Relaxed structures: amorphous SiO2/HfO2 with an oxide layer of 50% Be and 50% W

Each slab has the added oxide between SiO2 below and HfO2 above. Learned potentials melted, quenched and relaxed it. DFT then relaxed only its middle, for up to 12 steps.

A slab (Be4Hf24O112Si24W4), relaxed in r2SCAN:
168
Lattice="10.5 0 0 0 10.5 0 0 0 29" pbc="T T F"
O 7.251 0.693 5.178
O 0.292 7.362 5.209
O 4.544 0.043 5.262
O 1.915 9.595 5.333
O 9.718 9.804 5.294
O 3.735 7.748 5.403
O 0.119 4.393 5.626
O 5.562 2.706 5.652
Si 5.759 1.071 5.815
Si 0.486 8.895 5.778
Si 3.477 9.357 5.784
Si 8.717 0.44 5.91
O 9.642 1.796 5.908
O 4.323 5.068 5.908
Si 0.344 5.976 6.105
Si 3.5 6.407 6.365
Si 5.507 4.121 6.524
Si 10.071 3.192 6.621
O 1.92 6.02 6.583
O 6.832 5.11 6.655
O 9.479 6.137 7.035
O 5.866 0.78 7.411
O 8.721 3.647 7.385
O 0.529 8.757 7.412
O 3.595 9.379 7.412
O 8.28 10.356 7.381
Si 8.234 5.179 7.522
O 0.654 3.058 7.837
O 4.152 6.838 7.792
O 6.113 8.684 7.798
O 5.189 3.599 8.032
Si 6.819 10.139 8.065
Si 4.563 8.34 8.216
O 0.574 0.648 8.408
Si 0.458 9.596 8.784
O 8.079 5.863 8.918
Si 0.52 2.09 9.1
O 9.627 9.039 9.575
Si 5.511 3.85 9.663
O 6.866 10.209 9.679
O 4.268 8.423 9.783
O 1.651 9.335 9.842
O 9.654 2.339 9.955
O 1.739 2.255 10.131
O 6.453 2.608 10.156
O 6.32 5.143 10.402
O 4.117 3.796 10.501
Si 7.885 5.681 10.479
O 8.939 4.624 11.106
O 8.397 7.101 11.097
Si 9.289 8.478 11.073
Si 6.799 9.909 11.275
Si 9.392 3.097 11.38
Si 4.25 8.347 11.385
Si 1.498 9.455 11.456
Si 1.535 1.982 11.721
Si 6.625 2.248 11.75
O 5.749 8.788 11.783
O 8.291 9.542 11.779
O 1.077 0.445 11.948
O 0.24 8.462 11.855
O 6.259 0.72 12.008
O 3.986 6.903 12.02
O 3.001 9.206 11.997
Si 4.038 3.473 12.107
O 8.167 2.446 12.197
O 0.294 2.945 12.215
O 2.961 2.279 12.393
O 5.545 3.111 12.579
O 3.479 4.666 12.986
Si 3.696 6.188 13.437
O 2.338 6.567 14.251
O 4.998 6.393 14.412
O 5.247 1.115 14.877
O 7.863 4.889 14.984
O 4.721 3.928 15.273
Be 5.624 7.474 15.289
O 5.467 8.98 15.428
O 2.136 3.923 15.552
Be 0.836 3.2 15.832
O 2.938 10.106 15.903
W 4.716 0 16.037
Hf 1.708 5.832 15.971
Be 3.471 3.261 16.077
O 10.305 4.348 16.165
O 0.744 1.766 16.282
O 0.113 7.151 16.276
O 6.33 6.677 16.449
Be 2.096 0.85 16.512
O 8.158 2.505 16.458
W 8.447 4.283 16.458
W 5.087 5.137 16.505
O 3.628 6.481 16.561
O 3.397 1.822 16.679
O 10.377 9.887 16.82
O 6.498 4.079 17.295
O 3.836 4.12 17.543
W 10.431 8.361 17.582
O 5.562 0.387 17.74
O 8.38 5.647 17.891
Hf 10.378 1.637 18.136
O 1.777 5.898 18.099
O 8.598 8.319 18.075
O 1.773 8.461 18.109
O 1.797 0.61 18.213
O 5.121 8.404 18.209
O 8.561 0.629 18.27
Hf 6.835 7.236 18.438
Hf 7.078 2.121 18.466
O 5.18 5.913 18.53
Hf 3.44 7.232 18.565
Hf 3.182 2.194 18.709
O 9.093 3.164 18.687
O 1.262 3.092 18.782
O 5.159 2.513 18.954
O 10.416 8.777 19.597
Hf 5.213 9.898 19.663
Hf 5.159 4.357 19.848
Hf 1.693 4.807 19.753
Hf 8.613 4.8 19.778
Hf 1.732 9.841 19.783
Hf 8.601 9.846 19.778
O 6.896 8.746 19.921
O 7.03 3.522 20.038
O 3.449 8.771 19.997
O 10.457 0.757 20.143
O 3.453 0.756 20.174
O 6.897 0.767 20.174
O 3.32 3.581 20.214
O 10.401 5.672 20.234
O 3.318 6.095 20.241
O 7.069 6.117 20.19
O 1.677 4.863 21.879
O 5.176 4.861 21.877
O 8.674 4.864 21.88
O 1.678 10.114 21.876
O 5.175 10.11 21.877
O 8.674 10.113 21.874
O 1.677 2.14 22.072
O 5.176 2.137 22.072
O 8.675 2.14 22.071
O 1.675 7.389 22.07
O 5.176 7.386 22.071
O 8.675 7.388 22.071
Hf 3.425 1.023 22.363
Hf 6.925 1.023 22.362
Hf 10.425 1.026 22.358
Hf 3.424 6.272 22.36
Hf 6.924 6.272 22.362
Hf 10.425 6.274 22.363
Hf 1.677 3.609 23.462
Hf 5.176 3.608 23.46
Hf 8.676 3.608 23.462
Hf 1.677 8.859 23.459
Hf 5.176 8.856 23.461
Hf 8.676 8.859 23.458
O 3.426 4.9 23.833
O 6.923 4.899 23.834
O 10.425 4.902 23.835
O 3.425 10.149 23.834
O 6.926 10.15 23.833
O 10.425 10.152 23.828
O 3.426 2.459 23.889
O 6.926 2.459 23.888
O 10.426 2.461 23.887
O 3.425 7.708 23.885
O 6.926 7.709 23.887
O 10.426 7.712 23.886

A slab (Be4Hf24O112Si24W4), relaxed in r2SCAN:
168
Lattice="10.5 0 0 0 10.5 0 0 0 29" pbc="T T F"
O 6.674 5.241 5.12
O 9.338 4.465 5.261
O 8.583 6.984 5.35
O 5.724 2.921 5.364
O 5.652 0.36 5.494
O 0.932 2.723 5.637
O 3.814 4.537 5.575
O 0.122 8.522 5.592
O 7.84 9.416 5.588
Si 8.158 5.497 5.75
O 5.369 8.294 5.74
O 1.144 0.239 5.835
Si 5.435 4.437 5.819
O 3.397 1.702 5.928
O 3.029 6.829 5.957
Si 9.041 8.372 6.006
Si 5.002 1.686 6.11
Si 0.051 3.935 6.215
Si 6.322 9.556 6.154
Si 1.845 1.586 6.337
O 1.177 5.092 6.437
Si 1.333 9.261 6.439
Si 2.759 5.348 6.538
O 2.973 9.179 6.481
Si 4.019 7.942 6.572
O 5.596 4.886 7.381
O 8.157 5.403 7.377
O 9.838 3.473 7.609
O 8.956 8.503 7.628
O 5.412 1.902 7.656
O 6.14 9.698 7.772
O 1.737 1.59 7.957
O 4.577 7.365 8.009
O 0.969 8.95 7.995
O 3.217 5.222 8.121
Si 8.679 4.283 8.428
Si 4.744 5.787 8.434
Si 9.995 9.21 8.64
O 9.903 0.354 8.69
O 7.448 3.324 8.886
Si 6.212 2.307 8.998
Si 0.803 1.138 9.205
Si 5.833 10.039 9.335
O 6.705 0.886 9.631
O 9.245 4.986 9.749
O 4.293 10.371 9.789
O 5.129 3.035 9.919
O 5.293 5.719 9.904
O 0.429 2.456 10.106
O 9.78 8.554 10.085
O 1.737 0.269 10.217
O 6.287 8.777 10.239
Si 3.216 0.353 10.925
O 1.984 4.596 10.999
Si 0.957 3.405 11.263
Si 8.899 5.038 11.336
O 3.467 1.897 11.429
Si 4.805 2.876 11.5
Si 4.908 5.888 11.469
Si 9.391 8.158 11.591
Be 2.31 5.895 11.731
O 3.552 6.74 11.721
O 7.624 4.264 11.815
O 9.194 6.566 11.753
Si 6.477 8.35 11.79
O 10.202 4.242 12.013
O 6.169 6.768 12.022
O 4.59 4.409 12.075
O 8.002 8.773 12.143
O 5.967 2.218 12.338
O 3.217 9.929 12.263
Be 7.358 2.841 12.412
O 0.029 8.716 12.6
O 1.3 2.787 12.797
O 5.527 9.133 12.817
O 1.283 6.117 13.049
O 8.443 2.054 13.122
Be 0.872 7.687 13.56
W 1.03 4.402 13.711
W 3.899 8.944 13.783
O 2.271 8.249 14.001
Be 9.894 9.262 14.027
Si 8.366 1.264 14.482
O 9.41 0.051 14.599
O 2.621 4.164 14.662
O 10.245 7.865 14.746
O 4.748 7.602 14.791
O 10.287 4.43 14.863
O 6.91 0.717 14.988
O 4.063 10.196 15.051
O 8.464 2.555 15.647
O 4.867 2.499 15.967
O 7.147 5.497 15.969
W 3.512 3.594 16.217
Hf 5.596 0.364 16.299
O 4.355 5.236 16.517
Hf 5.62 6.892 16.489
O 2.304 2.246 16.553
Hf 0.362 7.63 16.569
O 6.348 8.925 16.641
O 1.558 9.144 16.586
W 7.922 3.975 16.655
O 1.528 6.083 16.723
O 6.748 3.377 17.727
O 9.3 4.356 17.745
O 3.902 0.328 17.915
O 3.965 7.54 17.9
O 9.289 7.698 17.891
O 9.058 0.056 18.025
O 3.079 3.878 18.117
O 6.444 0.535 18.162
Hf 2.626 9.197 18.174
Hf 7.668 9.153 18.271
O 6.503 6.992 18.369
Hf 2.515 5.845 18.475
Hf 2.462 1.895 18.585
O 1.417 7.727 18.913
O 1.463 0.099 19.063
O 0.691 2.46 19.22
O 0.862 5.375 19.516
Hf 10.043 0.581 19.594
Hf 5.121 0.323 19.682
Hf 9.886 3.952 19.687
Hf 10.122 7.244 19.729
Hf 5.119 7.469 19.71
O 6.396 9.159 19.867
O 3.799 1.885 20.071
O 3.788 5.966 20.076
O 9.201 9.111 20.143
O 3.845 9.18 20.057
O 8.893 2.19 20.175
O 8.902 5.711 20.194
O 4.984 0.412 21.807
O 10.236 0.42 21.812
O 4.978 3.915 21.802
O 10.229 3.929 21.808
O 4.986 7.41 21.81
O 10.237 7.434 21.819
O 2.455 0.418 22.004
O 7.705 0.419 22.008
O 2.449 3.918 21.995
O 7.701 3.924 22.002
O 2.455 7.421 22.007
O 7.707 7.423 22.014
Hf 3.565 2.169 22.284
Hf 8.815 2.174 22.288
Hf 3.569 5.667 22.285
Hf 8.819 5.673 22.298
Hf 3.571 9.169 22.29
Hf 8.823 9.173 22.302
Hf 0.982 0.422 23.396
Hf 6.231 0.416 23.395
Hf 0.981 3.922 23.392
Hf 6.227 3.917 23.39
Hf 0.987 7.423 23.402
Hf 6.232 7.416 23.398
O 2.125 2.172 23.814
O 4.93 2.168 23.761
O 7.372 2.17 23.814
O 10.181 2.181 23.762
O 2.131 5.668 23.813
O 4.934 5.661 23.764
O 7.377 5.666 23.823
O 10.188 5.677 23.772
O 2.13 9.174 23.819
O 4.935 9.165 23.768
O 7.377 9.17 23.825
O 10.187 9.181 23.783

A slab (Be4Hf24O112Si24W4), relaxed in r2SCAN:
168
Lattice="10.5 0 0 0 10.5 0 0 0 29" pbc="T T F"
O 9.456 5.36 5.211
O 6.75 5.894 5.232
O 4.896 7.964 5.207
O 4.37 0.25 5.507
O 0.571 7.324 5.507
O 1.628 4.806 5.593
O 2.514 9.02 5.608
O 4.18 5.397 5.665
Si 5.356 6.507 5.826
Si 0.357 5.767 5.946
Si 4.083 9.208 5.931
O 6.089 2.103 5.974
O 3.513 2.834 5.952
Si 8.049 5.33 6.037
O 0.042 10.028 5.961
Si 1.043 8.726 6.168
Si 4.574 1.642 6.325
Si 3.06 4.377 6.266
O 7.927 3.803 6.546
O 8.487 1.21 6.743
Si 7.349 2.369 6.954
Si 9.803 0.37 7.165
O 8.207 6.273 7.358
O 5.62 6.753 7.408
O 4.476 9.098 7.512
O 0.142 5.611 7.567
O 1.114 8.47 7.76
O 4.504 1.344 7.93
O 0.369 1.413 7.87
O 2.906 4.525 7.889
Si 4.758 7.742 8.346
O 9.441 9.755 8.294
O 6.78 2.412 8.49
Si 9.351 6.058 8.472
O 3.315 7.041 8.512
Si 0.017 8.71 8.918
Si 2.696 5.636 9.087
Si 5.566 1.551 9.163
O 9.529 7.481 9.174
Si 0.388 1.584 9.488
O 5.626 8.036 9.656
O 9.372 5.076 9.795
O 6.605 0.501 9.899
O 1.304 5.968 9.876
O 9.323 1.414 9.961
O 0.968 2.985 10.045
O 1.583 0.638 10.068
O 3.601 5.082 10.301
O 0.866 8.817 10.295
O 4.686 2.141 10.391
O 3.646 9.487 10.453
Si 7.909 1.136 10.722
Si 2.054 9.795 10.847
Si 0.068 5.55 10.875
Si 4.914 8.598 10.993
O 5.888 5.112 11.23
O 7.398 2.608 11.331
Si 4.382 5.681 11.56
Si 1.239 3.024 11.666
O 4.268 7.291 11.717
O 8.245 10.463 11.784
O 9.892 6.626 11.885
Si 4.249 2.107 11.953
Si 6.684 3.912 11.994
O 0.652 4.489 11.979
O 6.005 9.142 12.019
O 2.809 2.874 12.097
O 0.37 1.889 12.416
O 2.087 9.814 12.43
O 5.303 3.196 12.748
Be 8.528 6.341 12.703
O 4.264 0.772 12.773
O 7.747 4.832 12.825
Si 7.442 9.391 12.75
O 3.757 5.332 13.021
O 8.21 7.959 13.016
Be 3.365 10.127 13.188
O 10.309 9.884 13.644
Be 4.191 4.051 13.768
O 1.78 7.122 13.813
Hf 10.376 7.84 13.835
O 9.099 2.825 13.974
W 10.377 1.117 14.132
O 3.879 8.914 14.095
O 7.303 10.222 14.111
O 9.411 5.91 14.268
W 3.535 7.224 14.468
W 8.669 4.353 14.826
O 5.186 6.498 14.848
O 1.39 1.402 14.875
O 4.364 4.032 15.213
Be 5.47 5.023 15.302
O 6.998 4.57 15.384
O 9.339 0.939 15.63
O 9.982 8.078 15.683
Hf 7.352 0.175 16.003
O 3.043 7.296 16.16
O 6.222 1.897 16.349
O 9.506 3.927 16.358
O 6.056 9.269 16.354
O 8.234 9.451 17.528
O 8.062 6.785 17.61
O 0.966 1.298 17.691
O 0.84 6.557 17.694
Hf 9.847 7.996 17.666
O 1.09 9.126 17.722
O 4.33 0.931 17.82
O 8.112 1.563 17.888
Hf 6.487 8.161 17.927
Hf 2.752 2.282 17.959
W 5.968 2.546 18.019
Hf 9.911 2.644 17.987
O 4.436 3.489 18.095
Hf 2.566 7.814 18.151
O 1.428 3.757 18.272
O 6.978 4.002 18.301
O 4.486 8.407 18.271
O 9.56 4.177 19.194
Hf 8.195 0.111 19.313
Hf 0.827 5.394 19.298
Hf 7.955 5.592 19.259
Hf 0.966 10.469 19.303
O 6.432 9.564 19.403
Hf 4.462 10.202 19.374
O 9.765 9.368 19.459
O 6.151 1.613 19.631
O 2.649 9.356 19.64
O 2.663 1.483 19.736
O 9.841 1.455 19.748
O 2.5 6.566 19.691
O 9.691 6.699 19.709
O 6.434 6.798 19.668
O 0.97 0.293 21.4
O 4.48 0.293 21.401
O 7.971 0.291 21.404
O 0.97 5.543 21.4
O 4.477 5.544 21.402
O 7.971 5.54 21.404
O 0.97 2.817 21.593
O 4.472 2.818 21.595
O 7.969 2.816 21.6
O 0.972 8.068 21.592
O 4.474 8.068 21.596
O 7.972 8.067 21.598
Hf 2.722 1.704 21.884
Hf 6.221 1.701 21.889
Hf 9.72 1.702 21.887
Hf 2.723 6.954 21.884
Hf 6.223 6.951 21.888
Hf 9.721 6.952 21.886
Hf 0.971 4.288 22.982
Hf 4.472 4.287 22.984
Hf 7.971 4.287 22.987
Hf 0.974 9.538 22.982
Hf 4.476 9.538 22.985
Hf 7.974 9.537 22.987
O 2.723 0.33 23.352
O 6.222 0.328 23.363
O 9.722 0.33 23.359
O 2.72 3.14 23.408
O 6.219 3.137 23.414
O 9.722 3.139 23.411
O 2.721 5.58 23.354
O 6.221 5.578 23.361
O 9.72 5.58 23.358
O 2.723 8.39 23.409
O 6.223 8.387 23.413
O 9.725 8.389 23.41

A slab (Be4Hf24O112Si24W4), relaxed in r2SCAN:
168
Lattice="10.5 0 0 0 10.5 0 0 0 29" pbc="T T F"
O 3.771 7.743 5.186
O 9.585 5.311 5.29
O 9.465 2.635 5.413
O 9.933 0.17 5.465
O 1.26 6.575 5.463
O 5.697 9.625 5.467
O 1.648 9.165 5.564
O 7.476 1.032 5.827
O 9.752 8.157 5.843
Si 2.315 7.725 5.883
Si 10.224 6.617 6.028
O 6.062 6.858 5.958
Si 5.131 8.196 5.973
Si 9.016 1.282 6.181
O 4.958 1.707 6.164
Si 9.757 3.975 6.218
Si 0.182 9.459 6.18
Si 6.038 0.501 6.29
O 5.662 4.224 6.532
O 0.708 3.971 6.935
Si 4.71 3.021 7.102
O 3.136 3.356 7.13
Si 5.891 5.716 7.132
O 8.655 4.036 7.407
O 2.402 7.455 7.493
O 4.741 8.423 7.544
O 9.818 6.382 7.599
O 6.136 0.165 7.85
O 9.345 1.273 7.801
O 0.458 9.829 7.756
Si 1.774 3.389 8
O 4.539 5.926 8.023
O 7.151 5.95 8.121
Si 8.667 5.42 8.241
Si 3.788 7.325 8.3
O 1.317 1.88 8.431
Si 0.189 0.711 8.59
O 5.104 2.772 8.646
O 2.137 4.495 9.215
Si 6.205 10.332 9.411
O 4.694 0.359 9.8
O 8.966 5.236 9.793
O 3.204 7.086 9.788
Si 4.599 1.979 10.003
O 6.519 8.852 10.041
O 10.282 0.425 10.08
O 7.246 0.787 10.255
Si 2.873 5.548 10.264
O 3.101 2.27 10.544
O 4.297 5.092 10.938
O 5.492 2.271 11.317
Si 8.544 5.32 11.348
O 6.945 5.396 11.476
O 1.764 5.73 11.466
Si 0.033 0.145 11.662
Si 6.591 1.139 11.733
Si 6.425 8.631 11.703
O 1.636 0.434 11.809
O 5.298 7.46 11.821
Si 2.401 1.826 11.932
Si 5.413 5.832 11.896
O 9.35 4.043 12.003
O 9.608 6.416 12
O 10.094 9.172 12.005
Be 9.254 7.973 12.185
O 1.442 3.144 12.254
O 6.097 10.141 12.267
W 0.547 4.739 12.444
O 9.877 1.368 12.489
O 7.705 7.997 12.522
O 7.413 1.926 12.83
O 3.389 1.597 13.22
O 5.119 5.4 13.41
Si 8.799 1.707 13.656
O 0.775 5.064 14.078
Be 7.705 7.135 14.22
O 8.039 5.592 14.401
O 8.982 3.099 14.515
O 8.709 0.438 14.551
Si 5.219 5.969 14.934
O 6.177 7.342 14.91
O 0.975 8.779 14.851
W 2.851 1.777 15.012
O 1.147 1.75 15.061
O 8.608 8.153 15.165
O 3.378 3.433 15.366
W 7.827 4.15 15.625
O 3.764 6.138 15.577
O 6.061 4.909 15.839
Be 8.425 10.386 15.854
W 10.334 8.325 16.021
O 0.005 6.509 16.141
O 7.011 2.622 16.205
O 3.483 0.691 16.276
O 6.997 10.179 16.477
Hf 6.875 8.212 16.665
O 9.656 10.004 16.789
Hf 3.027 4.79 16.883
O 8.717 4.722 17.062
O 5.313 7.936 17.714
O 2.218 3.004 17.833
O 0.72 8.144 17.791
Hf 6.633 1.26 17.94
O 8.439 7.513 17.852
O 8.548 2.148 18.117
O 4.924 2.456 18.075
Hf 10.177 6.189 18.163
O 1.377 0.255 18.344
O 4.291 5.236 18.25
O 1.705 5.571 18.262
Hf 3.328 0.999 18.452
Hf 9.908 0.687 18.595
O 5.185 10.474 18.622
O 7.939 10.288 18.912
Be 3.12 5.894 19.264
O 10.091 4.588 19.396
O 6.788 4.667 19.526
Hf 4.848 8.643 19.512
Hf 8.35 3.49 19.617
Hf 1.504 3.632 19.624
Hf 5.008 3.761 19.62
Hf 1.419 8.926 19.564
Hf 8.463 8.553 19.671
O 3.17 9.858 19.765
O 3.165 7.352 19.87
O 6.686 2.134 19.992
O 10.315 2.13 20.032
O 10.16 7.254 19.978
O 10.156 9.798 20.007
O 3.108 2.134 20.087
O 6.65 7.785 20.108
O 3.119 4.687 20.255
O 1.423 3.284 21.705
O 4.929 3.284 21.699
O 8.428 3.285 21.702
O 1.428 8.535 21.715
O 4.93 8.536 21.716
O 8.432 8.538 21.717
O 1.428 0.757 21.903
O 4.928 0.756 21.902
O 8.428 0.757 21.91
O 1.43 6.009 21.903
O 4.929 6.01 21.899
O 8.429 6.012 21.904
Hf 3.178 1.874 22.186
Hf 6.678 1.872 22.187
Hf 10.177 1.875 22.191
Hf 3.18 7.126 22.196
Hf 6.679 7.127 22.196
Hf 10.18 7.128 22.198
Hf 1.428 4.538 23.29
Hf 4.928 4.537 23.284
Hf 8.427 4.536 23.288
Hf 1.428 9.791 23.298
Hf 4.928 9.791 23.299
Hf 8.428 9.789 23.302
O 3.178 0.441 23.72
O 6.675 0.438 23.723
O 10.179 0.44 23.724
O 3.179 3.245 23.655
O 6.677 3.243 23.656
O 10.175 3.244 23.663
O 3.18 5.685 23.717
O 6.676 5.684 23.717
O 10.178 5.685 23.717
O 3.178 8.497 23.669
O 6.68 8.495 23.671
O 10.181 8.497 23.673

A slab (Be4Hf24O112Si24W4), relaxed in r2SCAN:
168
Lattice="10.5 0 0 0 10.5 0 0 0 29" pbc="T T F"
O 0.125 0.099 5.06
O 0.422 7.996 5.117
O 2.744 9.601 5.267
O 8.546 9.056 5.363
O 8.246 1.367 5.484
Si 1.164 9.407 5.525
O 8.871 6.288 5.627
O 7.656 3.997 5.668
Si 9.131 0.048 5.766
Si 9.46 7.758 5.847
O 4.395 0.877 6.216
O 6.388 6.367 6.204
O 4.925 8.612 6.281
Si 7.702 5.45 6.403
Si 7.792 2.586 6.474
Si 3.871 9.848 6.451
O 3.899 6.18 6.924
O 3.931 3.467 7.028
Si 5.206 7.167 6.964
O 6.352 2.299 7.127
O 1.158 9.436 7.137
Si 4.771 2.083 7.26
O 9.299 10.493 7.396
O 9.624 7.905 7.483
O 8.867 2.793 7.685
Si 3.706 4.853 7.86
Si 10.282 9.322 7.943
O 7.91 5.144 8.008
O 3.472 9.816 8.039
O 5.641 7.363 8.529
O 2.251 5.004 8.558
O 4.45 1.598 8.773
Si 8.786 3.986 8.796
O 4.911 4.888 8.966
O 10.204 4.57 9.188
Si 3.676 0.29 9.327
O 10.411 9.441 9.543
Si 1.21 4.685 9.737
Si 5.417 6.254 9.69
O 2.266 0.782 9.897
O 7.872 3.359 9.951
O 1.645 3.301 10.385
O 6.725 6.086 10.632
O 4.476 10.132 10.59
O 4.192 6.656 10.683
O 1.193 5.87 10.833
O 0.058 1.27 10.945
Si 1.604 1.813 10.973
Si 10.266 10.176 10.974
Si 7.619 2.913 11.466
O 8.803 9.898 11.604
O 7.139 1.404 11.69
O 0.844 9.594 12.034
O 6.455 3.876 12.075
Si 6.735 5.48 12.149
Si 4.764 9.742 12.127
O 9.011 3.196 12.227
Si 4.106 6.77 12.294
O 2.36 1.862 12.365
Si 1.191 5.988 12.443
O 6.347 9.558 12.384
Si 7.615 0.061 12.467
O 4.04 8.364 12.576
O 8.215 5.644 12.81
O 2.765 6.075 12.886
O 5.469 6.136 12.932
O 0.347 7.259 12.94
O 0.351 4.774 13.108
Si 9.269 4.433 13.23
O 4.184 0.224 13.315
Be 3.481 1.639 13.285
Si 0.623 8.768 13.405
O 7.994 0.381 14.026
O 1.942 8.809 14.29
O 9.899 9.317 14.307
O 3.939 2.513 14.558
O 8.887 3.894 14.678
O 4.684 7.842 15.104
Hf 3.523 9.519 15.084
W 9.023 10.4 15.603
O 2.196 0.637 15.677
O 1.771 3.238 15.859
W 3.448 1.859 16.142
O 9.216 1.584 16.156
O 5.124 5.201 16.182
O 10.447 5.386 16.231
O 2.656 5.925 16.221
O 4.655 0.529 16.253
Be 6.392 4.354 16.407
O 7.664 9.65 16.498
Hf 8.966 3.744 16.585
W 4.403 6.802 16.564
O 7.585 5.3 16.7
W 1.446 4.662 16.832
O 10.377 9.77 16.773
O 6.903 2.954 16.907
O 3.038 8.585 16.865
O 6.07 7.47 17.317
O 3.756 2.922 17.632
O 0.072 3.617 17.921
Hf 1.425 9.282 17.927
O 2.479 0.374 18.423
O 3.935 6.674 18.351
Hf 6.973 9.109 18.405
O 8.514 7.579 18.455
O 2.191 4.749 18.591
Hf 7.17 5.933 18.574
O 7.737 0.568 18.763
O 8.332 4.157 18.796
Hf 6.897 2.545 18.887
O 1.245 7.424 18.888
O 5.773 4.48 19.138
O 5.14 9.597 19.174
Hf 3.85 3.855 19.547
Be 1.711 5.985 19.528
O 5.186 2.009 19.623
O 0.006 9.475 19.603
O 6.099 7.359 19.83
Hf 3.771 0.549 19.876
O 0.163 1.921 19.94
Hf 9.894 7.5 19.948
Hf 9.935 3.752 19.954
Hf 4.138 7.704 20.013
Hf 9.348 0.536 20.075
O 0.264 5.609 20.17
O 2.898 2.369 20.516
O 8.209 2.373 20.542
O 3.052 5.897 20.53
O 8.134 6.209 20.549
O 8.011 9.01 20.528
O 2.95 9.246 20.551
Be 7.259 7.558 20.781
O 4.221 0.555 22.156
O 9.473 0.556 22.168
O 4.221 4.062 22.161
O 9.472 4.058 22.169
O 4.22 7.554 22.158
O 9.473 7.553 22.168
O 1.691 4.058 22.348
O 1.694 0.554 22.354
O 6.945 0.556 22.358
O 6.946 4.056 22.358
O 1.69 7.552 22.354
O 6.945 7.556 22.36
Hf 2.81 2.307 22.636
Hf 8.063 2.306 22.648
Hf 2.811 5.806 22.64
Hf 2.808 9.304 22.638
Hf 8.061 9.306 22.65
Hf 8.063 5.808 22.652
Hf 0.228 0.554 23.749
Hf 5.471 0.554 23.742
Hf 0.229 4.055 23.749
Hf 5.475 4.056 23.745
Hf 5.47 7.555 23.746
Hf 0.226 7.553 23.752
O 4.178 2.307 24.11
O 9.432 2.306 24.122
O 4.176 5.814 24.119
O 9.43 5.811 24.128
O 4.178 9.307 24.111
O 9.434 9.307 24.121
O 1.375 2.308 24.165
O 6.619 2.306 24.169
O 1.375 5.801 24.172
O 6.618 5.804 24.174
O 1.376 9.302 24.171
O 6.619 9.306 24.174
